Relaxed structures: Mg2C

Superlattices of Mg2C and Zn2C were built with (111) interfaces. Each has n planes of Mg and then n of Zn, and n was varied. Each stands free: its atoms and lattice relaxed, so the two kinds of layer share one in-plane lattice. The two pure crystals are given unstrained, in the same structure.

Mg2C (Fm-3m), relaxed in PBEsol (VASP):
{"group": "Fm-3m", "cell": {"a": 5.424}, "sites": [["C", "4a", 0, 0, 0], ["Mg", "8c", 0.25, 0.25, 0.25]]}

Mg2C (Fm-3m), relaxed in PBEsol+D3 (SIESTA):
{"group": "Fm-3m", "cell": {"a": 5.431}, "sites": [["C", "4a", 0, 0, 0], ["Mg", "8c", 0.25, 0.25, 0.25]]}

MgZnC (F-43m), 1 + 1 superlattice, relaxed in LDA (GPAW):
{"group": "F-43m", "cell": {"a": 5.17}, "sites": [["C", "4a", 0, 0, 0], ["Mg", "4d", 0.25, 0.25, 0.75], ["Zn", "4c", 0.25, 0.25, 0.25]]}

MgZnC (F-43m), 1 + 1 superlattice, relaxed in r2SCAN (GPAW):
{"group": "F-43m", "cell": {"a": 5.248}, "sites": [["C", "4a", 0, 0, 0], ["Mg", "4c", 0.25, 0.25, 0.25], ["Zn", "4d", 0.25, 0.25, 0.75]]}

MgZnC (F-43m), 1 + 1 superlattice, relaxed in PBEsol+D3 (SIESTA):
{"group": "F-43m", "cell": {"a": 5.227}, "sites": [["C", "4a", 0, 0, 0], ["Mg", "4d", 0.25, 0.25, 0.75], ["Zn", "4c", 0.25, 0.25, 0.25]]}

MgZnC (R-3m), 4 + 4 superlattice, unstable to distortion according to a learned potential, relaxed in PBEsol (VASP):
{"group": "R-3m", "cell": {"a": 3.728, "c": 36.545}, "sites": [["C", "6c", 0, 0, 0.127], ["C", "6c", 0, 0, 0.3767], ["Mg", "6c", 0, 0, 0.0657], ["Mg", "6c", 0, 0, 0.3113], ["Zn", "6c", 0, 0, 0.1862], ["Zn", "6c", 0, 0, 0.4406]]}

Zn2C (Fm-3m), unstable to distortion according to a learned potential, relaxed in PBEsol (VASP):
{"group": "Fm-3m", "cell": {"a": 5.138}, "sites": [["C", "4a", 0, 0, 0], ["Zn", "8c", 0.25, 0.25, 0.25]]}

Zn2C (Fm-3m), unstable to distortion according to a learned potential, relaxed in r2SCAN (GPAW):
{"group": "Fm-3m", "cell": {"a": 5.148}, "sites": [["C", "4a", 0, 0, 0], ["Zn", "8c", 0.25, 0.25, 0.25]]}

Zn2C (Fm-3m), unstable to distortion according to a learned potential, relaxed in PBEsol+D3 (SIESTA):
{"group": "Fm-3m", "cell": {"a": 5.107}, "sites": [["C", "4a", 0, 0, 0], ["Zn", "8c", 0.25, 0.25, 0.25]]}
